Relaxed structures: amorphous Sr0.6Y0.4O1.2 on 4H-SiC

The learned potential PET-MAD made the insulator by melting and quenching. DFT then relaxed each cell, the stacks only partly.

A periodic stack with two interfaces, and hydrogen caps where the channel is cut (C120H24O60Si120Sr24Y16), relaxed in r2SCAN:
364
Lattice="9.2284 5.328 0 -9.2284 5.328 0 0 0 48.6745" pbc="T T T"
C 3.005 1.746 0.6
C -0.032 1.772 0.609
C -4.551 4.444 0.557
C 4.558 4.42 0.591
Si 0.003 5.34 0.59
C 3.106 7.102 0.608
C 6.176 7.069 0.568
C -3.089 7.167 0.575
C -1.524 9.773 0.586
C 1.543 9.756 0.59
C 1.534 4.434 0.719
C -1.546 4.453 0.677
C 0.029 7.125 0.657
Si -0.008 1.762 2.494
Si -7.685 4.442 2.486
Si -4.603 4.444 2.472
Si 4.607 4.438 2.482
Si 7.688 4.446 2.482
Si -6.168 7.092 2.488
Si -3.089 7.124 2.479
Si 3.092 7.107 2.493
Si 6.16 7.088 2.473
Si -1.555 4.43 2.58
Si 1.552 4.429 2.596
Si 0.006 7.124 2.579
C -1.538 0.888 3.142
C 1.538 0.888 3.142
C -6.152 3.552 3.142
C -3.076 3.552 3.142
C 0 3.552 3.142
C 3.076 3.552 3.142
C 6.152 3.552 3.142
C -4.614 6.216 3.142
C -1.538 6.216 3.142
C 1.538 6.216 3.142
C 4.614 6.216 3.142
C 0 8.88 3.142
Si -1.538 0.888 5.036
Si 1.538 0.888 5.036
Si -6.152 3.552 5.036
Si -3.076 3.552 5.036
Si 0 3.552 5.036
Si 3.076 3.552 5.036
Si 6.152 3.552 5.036
Si -4.614 6.216 5.036
Si -1.538 6.216 5.036
Si 1.538 6.216 5.036
Si 4.614 6.216 5.036
Si 0 8.88 5.036
C -3.076 1.776 5.666
C 0 1.776 5.666
C 3.076 1.776 5.666
C -7.69 4.44 5.666
C -4.614 4.44 5.666
C -1.538 4.44 5.666
C 1.538 4.44 5.666
C 4.614 4.44 5.666
C 7.69 4.44 5.666
C -3.076 7.104 5.666
C 0 7.104 5.666
C 3.076 7.104 5.666
Si -3.076 1.776 7.554
Si 0 1.776 7.554
Si 3.076 1.776 7.554
Si -7.69 4.44 7.554
Si -4.614 4.44 7.554
Si -1.538 4.44 7.554
Si 1.538 4.44 7.554
Si 4.614 4.44 7.554
Si 7.69 4.44 7.554
Si -3.076 7.104 7.554
Si 0 7.104 7.554
Si 3.076 7.104 7.554
C 0 0 8.178
C -4.614 2.664 8.178
C -1.538 2.664 8.178
C 1.538 2.664 8.178
C 4.614 2.664 8.178
C -6.152 5.328 8.178
C -3.076 5.328 8.178
C 0 5.328 8.178
C 3.076 5.328 8.178
C 6.152 5.328 8.178
C -1.538 7.992 8.178
C 1.538 7.992 8.178
Si 0 0 10.071
Si -4.614 2.664 10.071
Si -1.538 2.664 10.071
Si 1.538 2.664 10.071
Si 4.614 2.664 10.071
Si -6.152 5.328 10.071
Si -3.076 5.328 10.071
Si 0 5.328 10.071
Si 3.076 5.328 10.071
Si 6.152 5.328 10.071
Si -1.538 7.992 10.071
Si 1.538 7.992 10.071
C -3.076 1.776 10.702
C 0 1.776 10.702
C 3.076 1.776 10.702
C -7.69 4.44 10.702
C -4.614 4.44 10.702
C -1.538 4.44 10.702
C 1.538 4.44 10.702
C 4.614 4.44 10.702
C 7.69 4.44 10.702
C -3.076 7.104 10.702
C 0 7.104 10.702
C 3.076 7.104 10.702
H -3.076 1.776 11.772
H 0 1.776 11.772
H 3.076 1.776 11.772
H -7.69 4.44 11.772
H -4.614 4.44 11.772
H -1.538 4.44 11.772
H 1.538 4.44 11.772
H 4.614 4.44 11.772
H 7.69 4.44 11.772
H -3.076 7.104 11.772
H 0 7.104 11.772
H 3.076 7.104 11.772
H -3.076 1.776 15.632
H 0 1.776 15.632
H 3.076 1.776 15.632
H -7.69 4.44 15.632
H -4.614 4.44 15.632
H -1.538 4.44 15.632
H 1.538 4.44 15.632
H 4.614 4.44 15.632
H 7.69 4.44 15.632
H -3.076 7.104 15.632
H 0 7.104 15.632
H 3.076 7.104 15.632
C -3.076 1.776 16.702
C 0 1.776 16.702
C 3.076 1.776 16.702
C -7.69 4.44 16.702
C -4.614 4.44 16.702
C -1.538 4.44 16.702
C 1.538 4.44 16.702
C 4.614 4.44 16.702
C 7.69 4.44 16.702
C -3.076 7.104 16.702
C 0 7.104 16.702
C 3.076 7.104 16.702
Si 0 0 17.333
Si -4.614 2.664 17.333
Si -1.538 2.664 17.333
Si 1.538 2.664 17.333
Si 4.614 2.664 17.333
Si -6.152 5.328 17.333
Si -3.076 5.328 17.333
Si 0 5.328 17.333
Si 3.076 5.328 17.333
Si 6.152 5.328 17.333
Si -1.538 7.992 17.333
Si 1.538 7.992 17.333
C 0 0 19.227
C -4.614 2.664 19.227
C -1.538 2.664 19.227
C 1.538 2.664 19.227
C 4.614 2.664 19.227
C -6.152 5.328 19.227
C -3.076 5.328 19.227
C 0 5.328 19.227
C 3.076 5.328 19.227
C 6.152 5.328 19.227
C -1.538 7.992 19.227
C 1.538 7.992 19.227
Si -3.076 1.776 19.85
Si 0 1.776 19.85
Si 3.076 1.776 19.85
Si -7.69 4.44 19.85
Si -4.614 4.44 19.85
Si -1.538 4.44 19.85
Si 1.538 4.44 19.85
Si 4.614 4.44 19.85
Si 7.69 4.44 19.85
Si -3.076 7.104 19.85
Si 0 7.104 19.85
Si 3.076 7.104 19.85
C -3.076 1.776 21.738
C 0 1.776 21.738
C 3.076 1.776 21.738
C -7.69 4.44 21.738
C -4.614 4.44 21.738
C -1.538 4.44 21.738
C 1.538 4.44 21.738
C 4.614 4.44 21.738
C 7.69 4.44 21.738
C -3.076 7.104 21.738
C 0 7.104 21.738
C 3.076 7.104 21.738
Si -1.538 0.888 22.369
Si 1.538 0.888 22.369
Si -6.152 3.552 22.369
Si -3.076 3.552 22.369
Si 0 3.552 22.369
Si 3.076 3.552 22.369
Si 6.152 3.552 22.369
Si -4.614 6.216 22.369
Si -1.538 6.216 22.369
Si 1.538 6.216 22.369
Si 4.614 6.216 22.369
Si 0 8.88 22.369
C -1.538 0.888 24.262
C 1.538 0.888 24.262
C -6.152 3.552 24.262
C -3.076 3.552 24.262
C 0 3.552 24.262
C 3.076 3.552 24.262
C 6.152 3.552 24.262
C -4.614 6.216 24.262
C -1.538 6.216 24.262
C 1.538 6.216 24.262
C 4.614 6.216 24.262
C 0 8.88 24.262
Si 4.603 4.431 24.845
Si -1.526 9.76 24.848
Si -3.071 1.785 24.855
Si 0.016 1.779 24.918
Si -7.692 4.443 24.942
Si -4.624 4.435 24.928
Si -1.538 4.446 24.886
Si 1.539 4.445 24.899
Si -6.148 7.095 24.926
Si -3.082 7.093 24.89
Si 0.002 7.102 24.908
Si 3.068 7.11 24.925
C -1.553 4.457 26.745
C -3.097 7.094 26.746
C -3.049 1.78 26.782
C 0.034 1.786 26.799
C -4.628 4.413 26.83
C 4.607 4.432 26.769
C 1.555 4.458 26.764
C -6.138 7.099 26.823
C -0.001 7.108 26.785
C 3.081 7.112 26.828
C -1.528 9.746 26.752
C 1.514 9.771 26.882
Si 6.164 5.313 26.971
Si -1.476 2.708 27.396
Si -3.089 5.332 27.409
Si -0.01 5.318 27.367
Si 3.082 5.334 27.423
Si -1.574 7.946 27.419
Si -4.592 7.983 27.432
Si -0.045 0.028 27.484
Si 1.573 2.712 27.483
Si -6.157 5.324 27.492
Si 1.519 7.976 27.486
Si 4.635 7.962 27.505
O -1.477 2.761 28.987
O -0.024 5.273 28.983
O -3.169 5.398 29.034
O -1.698 7.966 28.99
O 4.663 2.766 29.074
O 1.682 2.851 29.074
O 3.202 5.299 29.06
O 8.922 5.357 29.099
O 4.796 7.792 29.108
O -6.137 5.333 29.166
O 1.518 7.876 29.155
Sr 6.716 6.425 30.145
Y 1.442 6.007 30.28
Y -4.615 6.291 30.352
Sr 1.081 1.318 30.624
Sr -1.638 4.473 30.606
Sr -0.567 8.78 30.699
Y 4.159 4.165 30.79
Sr 3.339 8.613 30.795
O 6.176 4.397 31.568
O -1.009 2.167 31.742
O -0.179 6.42 31.654
O 3.396 2.385 31.816
O -4.081 4.718 31.843
O 1.409 9.787 31.842
O 3.21 5.952 31.877
Sr -2.705 8.455 33.656
Y -0.995 2.136 33.785
Sr -0.025 5.986 33.869
Y 4.285 6.35 33.863
Y 1.619 9.714 33.891
Y 2.748 2.674 34.031
Y -4.112 4.561 33.995
O 3.296 8.284 34.125
O -3.135 2.364 34.319
O 0.606 3.58 34.301
O 4.385 4.063 34.275
O -2.434 6 34.307
O -5.911 5.877 34.466
O 0.064 0.494 34.659
O 0.233 8.253 34.998
O -2.506 9.044 36.021
O 3.944 6.152 36.077
O 2.759 2.894 36.315
Y -0.555 9.967 36.449
Sr 1.923 7.415 36.498
Y 4.625 4.085 36.643
Sr -2.171 6.504 36.62
Sr -3.449 2.216 36.779
Sr 0.525 3.433 36.757
O -3.796 4.563 36.918
Sr -5.853 5.966 36.925
O -1.107 1.547 37.357
O 0.195 5.787 37.408
O 1.557 9.661 37.468
O -4.077 7.449 38.019
O 5.5 5.168 38.624
O -0.959 9.436 38.664
Sr -3.829 4.905 39.345
Y 7.482 6.264 39.319
Y -2.773 8.536 39.385
Y 1.105 9.816 39.668
Sr 0.197 6.268 39.758
O -3.115 2.528 40.142
O -2.15 6.501 40.265
O -6.05 4.76 40.363
O 0.001 0.75 40.616
Sr 4.549 5.94 40.705
O 2.206 6.094 41.125
O 6.536 4.378 41.304
O 0.315 8.442 41.29
Sr -3.019 3.276 42.451
Y 8.418 5.186 42.542
Sr -2.063 7.377 42.521
Sr -5.905 5.26 42.621
Y 1.832 7.577 42.578
O 3.878 8.211 43.28
O -1.699 1.633 43.383
O -3.658 5.74 43.512
O -8.011 4.92 43.895
O -1.51 9.127 44.196
O 0.887 6.868 44.407
Y 0.273 8.838 45.522
Sr 3.246 6.822 45.573
Sr -1.839 1.085 45.708
Sr -4.14 4.486 45.694
Sr 2.044 1.343 45.76
Sr -3.133 8.12 45.768
Sr 0.131 5.032 46.332
O -9.136 5.371 46.933
O 4.234 2.506 46.995
O -1.519 2.982 47.014
O 6.05 5.026 46.985
O -6.062 5.149 46.989
O -2.678 5.585 47.027
O 1.588 7.9 47.021
O 4.739 7.876 46.98
O -1.205 7.978 47.035
O 1.229 2.952 47.082
O 2.66 5.253 47.069
Si 4.492 2.644 48.591
Si -1.538 2.696 48.615
Si -9.212 5.335 48.603
Si -6.126 5.282 48.617
Si 3.025 5.322 48.639
Si 6.109 5.251 48.597
Si -3.004 5.418 48.619
Si -1.496 8.01 48.647
Si 1.598 7.986 48.643
Si 4.664 7.962 48.608
Si 1.461 2.692 48.668

A periodic stack with two interfaces, and hydrogen caps where the channel is cut (C120H24O60Si120Sr24Y16), relaxed in r2SCAN:
364
Lattice="9.2284 5.328 0 -9.2284 5.328 0 0 0 48.8372" pbc="T T T"
Si 0.04 0.026 -0.001
Si 1.538 2.703 0.012
Si 0.03 5.335 0.038
Si -1.52 2.659 0.464
C 4.641 4.43 0.518
C -4.616 4.448 0.574
C -1.538 4.448 0.646
C -7.675 4.453 0.609
C 1.568 4.457 0.639
C -6.168 7.092 0.588
C -3.081 7.075 0.627
C 3.058 7.113 0.566
C 6.149 7.093 0.608
C -1.513 9.768 0.576
C 0.023 1.786 0.689
C -0.014 7.097 0.651
Si -7.684 4.437 2.49
Si -4.625 4.448 2.479
Si 1.555 4.449 2.509
Si 4.621 4.432 2.457
Si -6.151 7.1 2.486
Si -3.082 7.097 2.499
Si 0.003 7.106 2.509
Si 3.065 7.107 2.47
Si 6.142 7.094 2.548
Si -1.534 9.759 2.481
Si 0.014 1.771 2.579
Si -1.541 4.453 2.565
C -1.538 0.888 3.142
C 1.538 0.888 3.142
C -6.152 3.552 3.142
C -3.076 3.552 3.142
C 0 3.552 3.142
C 3.076 3.552 3.142
C 6.152 3.552 3.142
C -4.614 6.216 3.142
C -1.538 6.216 3.142
C 1.538 6.216 3.142
C 4.614 6.216 3.142
C 0 8.88 3.142
Si -1.538 0.888 5.036
Si 1.538 0.888 5.036
Si -6.152 3.552 5.036
Si -3.076 3.552 5.036
Si 0 3.552 5.036
Si 3.076 3.552 5.036
Si 6.152 3.552 5.036
Si -4.614 6.216 5.036
Si -1.538 6.216 5.036
Si 1.538 6.216 5.036
Si 4.614 6.216 5.036
Si 0 8.88 5.036
C -3.076 1.776 5.666
C 0 1.776 5.666
C 3.076 1.776 5.666
C -7.69 4.44 5.666
C -4.614 4.44 5.666
C -1.538 4.44 5.666
C 1.538 4.44 5.666
C 4.614 4.44 5.666
C 7.69 4.44 5.666
C -3.076 7.104 5.666
C 0 7.104 5.666
C 3.076 7.104 5.666
Si -3.076 1.776 7.554
Si 0 1.776 7.554
Si 3.076 1.776 7.554
Si -7.69 4.44 7.554
Si -4.614 4.44 7.554
Si -1.538 4.44 7.554
Si 1.538 4.44 7.554
Si 4.614 4.44 7.554
Si 7.69 4.44 7.554
Si -3.076 7.104 7.554
Si 0 7.104 7.554
Si 3.076 7.104 7.554
C 0 0 8.178
C -4.614 2.664 8.178
C -1.538 2.664 8.178
C 1.538 2.664 8.178
C 4.614 2.664 8.178
C -6.152 5.328 8.178
C -3.076 5.328 8.178
C 0 5.328 8.178
C 3.076 5.328 8.178
C 6.152 5.328 8.178
C -1.538 7.992 8.178
C 1.538 7.992 8.178
Si 0 0 10.071
Si -4.614 2.664 10.071
Si -1.538 2.664 10.071
Si 1.538 2.664 10.071
Si 4.614 2.664 10.071
Si -6.152 5.328 10.071
Si -3.076 5.328 10.071
Si 0 5.328 10.071
Si 3.076 5.328 10.071
Si 6.152 5.328 10.071
Si -1.538 7.992 10.071
Si 1.538 7.992 10.071
C -3.076 1.776 10.702
C 0 1.776 10.702
C 3.076 1.776 10.702
C -7.69 4.44 10.702
C -4.614 4.44 10.702
C -1.538 4.44 10.702
C 1.538 4.44 10.702
C 4.614 4.44 10.702
C 7.69 4.44 10.702
C -3.076 7.104 10.702
C 0 7.104 10.702
C 3.076 7.104 10.702
H -3.076 1.776 11.772
H 0 1.776 11.772
H 3.076 1.776 11.772
H -7.69 4.44 11.772
H -4.614 4.44 11.772
H -1.538 4.44 11.772
H 1.538 4.44 11.772
H 4.614 4.44 11.772
H 7.69 4.44 11.772
H -3.076 7.104 11.772
H 0 7.104 11.772
H 3.076 7.104 11.772
H -3.076 1.776 15.632
H 0 1.776 15.632
H 3.076 1.776 15.632
H -7.69 4.44 15.632
H -4.614 4.44 15.632
H -1.538 4.44 15.632
H 1.538 4.44 15.632
H 4.614 4.44 15.632
H 7.69 4.44 15.632
H -3.076 7.104 15.632
H 0 7.104 15.632
H 3.076 7.104 15.632
C -3.076 1.776 16.702
C 0 1.776 16.702
C 3.076 1.776 16.702
C -7.69 4.44 16.702
C -4.614 4.44 16.702
C -1.538 4.44 16.702
C 1.538 4.44 16.702
C 4.614 4.44 16.702
C 7.69 4.44 16.702
C -3.076 7.104 16.702
C 0 7.104 16.702
C 3.076 7.104 16.702
Si 0 0 17.333
Si -4.614 2.664 17.333
Si -1.538 2.664 17.333
Si 1.538 2.664 17.333
Si 4.614 2.664 17.333
Si -6.152 5.328 17.333
Si -3.076 5.328 17.333
Si 0 5.328 17.333
Si 3.076 5.328 17.333
Si 6.152 5.328 17.333
Si -1.538 7.992 17.333
Si 1.538 7.992 17.333
C 0 0 19.227
C -4.614 2.664 19.227
C -1.538 2.664 19.227
C 1.538 2.664 19.227
C 4.614 2.664 19.227
C -6.152 5.328 19.227
C -3.076 5.328 19.227
C 0 5.328 19.227
C 3.076 5.328 19.227
C 6.152 5.328 19.227
C -1.538 7.992 19.227
C 1.538 7.992 19.227
Si -3.076 1.776 19.85
Si 0 1.776 19.85
Si 3.076 1.776 19.85
Si -7.69 4.44 19.85
Si -4.614 4.44 19.85
Si -1.538 4.44 19.85
Si 1.538 4.44 19.85
Si 4.614 4.44 19.85
Si 7.69 4.44 19.85
Si -3.076 7.104 19.85
Si 0 7.104 19.85
Si 3.076 7.104 19.85
C -3.076 1.776 21.738
C 0 1.776 21.738
C 3.076 1.776 21.738
C -7.69 4.44 21.738
C -4.614 4.44 21.738
C -1.538 4.44 21.738
C 1.538 4.44 21.738
C 4.614 4.44 21.738
C 7.69 4.44 21.738
C -3.076 7.104 21.738
C 0 7.104 21.738
C 3.076 7.104 21.738
Si -1.538 0.888 22.369
Si 1.538 0.888 22.369
Si -6.152 3.552 22.369
Si -3.076 3.552 22.369
Si 0 3.552 22.369
Si 3.076 3.552 22.369
Si 6.152 3.552 22.369
Si -4.614 6.216 22.369
Si -1.538 6.216 22.369
Si 1.538 6.216 22.369
Si 4.614 6.216 22.369
Si 0 8.88 22.369
C -1.538 0.888 24.262
C 1.538 0.888 24.262
C -6.152 3.552 24.262
C -3.076 3.552 24.262
C 0 3.552 24.262
C 3.076 3.552 24.262
C 6.152 3.552 24.262
C -4.614 6.216 24.262
C -1.538 6.216 24.262
C 1.538 6.216 24.262
C 4.614 6.216 24.262
C 0 8.88 24.262
Si 1.534 4.43 24.829
Si 4.624 4.426 24.844
Si -4.594 4.45 24.929
Si -1.535 4.431 24.878
Si 7.702 4.459 24.931
Si -6.157 7.09 24.904
Si -3.076 7.11 24.882
Si -0.017 7.103 24.908
Si 3.072 7.116 24.854
Si 6.147 7.101 24.908
Si -0.002 1.767 24.955
Si 1.532 9.758 24.963
C -1.505 4.398 26.728
C 1.558 4.42 26.726
C -3.069 7.15 26.739
C 4.621 4.396 26.76
C -4.551 4.474 26.844
C 7.707 4.494 26.826
C -6.17 7.078 26.782
C -0.051 7.073 26.804
C 3.053 7.109 26.783
C 6.094 7.081 26.783
C -0.009 1.782 26.892
C 1.548 9.717 26.917
Si 3.097 5.316 26.974
Si 0.013 5.262 27.372
Si 6.13 5.322 27.45
Si -2.926 5.406 27.374
Si -4.63 7.93 27.407
Si -1.567 8.064 27.419
Si -1.626 2.648 27.451
Si -4.635 2.686 27.454
Si 1.56 2.662 27.453
Si -6.119 5.321 27.483
Si 1.468 7.889 27.505
Si -9.203 5.336 27.637
O -2.463 5.66 28.928
O -1.945 2.687 29.038
O 0.218 5.068 28.983
O 5.904 5.196 29.049
O -4.636 7.876 29.026
O 1.687 2.865 29.073
O -6.019 5.404 29.114
O 1.354 7.514 29.12
O 4.337 8.058 29.052
O -1.587 8.218 29.056
O -9.111 5.357 29.265
Y -0.758 6.603 30.192
Sr -3.808 4.569 30.313
Sr -0.309 3.181 30.541
Y 5.935 3.479 30.548
Y 2.361 5.308 30.477
Y 2.996 1.858 30.552
Sr 2.398 8.974 30.577
Sr 5.632 6.867 30.715
O 3.744 3.813 31.348
O 3.251 6.876 31.528
O -2.236 7.101 31.648
O 0.652 5.186 31.747
Sr 8.827 5.257 31.691
O -5.101 5.771 31.842
O 1.221 1.905 32.044
O 6.48 5.046 31.969
O -2.489 3.316 32.141
O 1.207 9.314 32.889
Sr -2.807 5.542 33.385
Sr -6.504 5.693 33.645
Y 0.963 3.557 33.684
Sr 2.214 7.219 33.68
Sr 4.79 4.885 33.784
Y -2.491 2.312 34.229
O 2.373 4.891 34.523
O 4.545 7.45 34.492
O -0.95 3.85 34.653
O 7.363 5.686 34.867
O 1.418 1.809 35.153
O -4.643 5.512 35.283
Sr 0.305 10.184 35.522
Y -4.845 3.582 36.268
O 4.809 4.372 36.264
O 2.17 8.432 36.342
Sr 3.439 2.36 36.486
O -2.878 2.494 36.588
Sr 2.747 5.632 36.834
Sr -0.31 2.797 36.931
Y 6.444 5.643 36.975
O 8.62 5.519 37.646
O 1.839 3.631 37.757
O -4.979 3.86 38.513
Sr 1.92 8.733 38.757
O 5.857 5.682 39.151
O 2.424 6.491 39.288
O -1.106 3.308 39.49
Y -3.162 3.985 39.702
Sr -1.086 0.736 39.938
Sr 1.158 4.266 39.896
Y 4.292 6.332 40.369
O -3.585 5.537 41.235
O -3.704 2.634 41.323
O -0.488 9.379 41.399
O 1.052 1.779 41.639
O 3.167 4.983 41.773
O -0.162 5.646 41.842
Sr -1.955 7.284 41.95
O 2.543 8.562 42.229
Y -8.16 5.048 42.521
Y 1.694 6.507 42.459
Sr 3.228 2.542 42.613
Sr -0.802 3.368 42.562
Y -4.715 4.229 42.638
O -6.097 5.643 43.907
O -3.135 7.424 44.322
O 0.18 0.249 44.356
O 1.448 6.403 44.544
O -3.815 4.026 44.552
O 2.71 3.017 44.809
O -0.515 3.866 44.798
Sr -1.097 6.313 45.517
Y -4.389 6 45.592
Y 1.623 1.153 45.717
Sr 4.735 4.137 45.737
Sr 2.947 8.096 45.684
Y 1.382 4.484 45.774
Sr -1.116 9.656 45.872
Sr -2.361 2.974 46.152
O -6.139 5.323 47.047
O -2.962 5.215 47.133
O 3.063 5.309 47.096
O 6.316 5.443 47.086
O 0.14 0.299 47.238
O -4.515 2.629 47.187
O 1.392 2.734 47.234
O -4.61 7.707 47.161
O -1.634 7.876 47.211
O 1.271 8.111 47.178
O -0.033 5.233 47.279
Si -6.157 5.321 48.733
Si 3.087 5.341 48.739
Si 6.202 5.323 48.722
Si -3.074 5.322 48.778
Si -4.609 7.928 48.778
Si -1.549 7.951 48.813
Si 1.47 8.012 48.77
Si 4.594 7.999 48.786
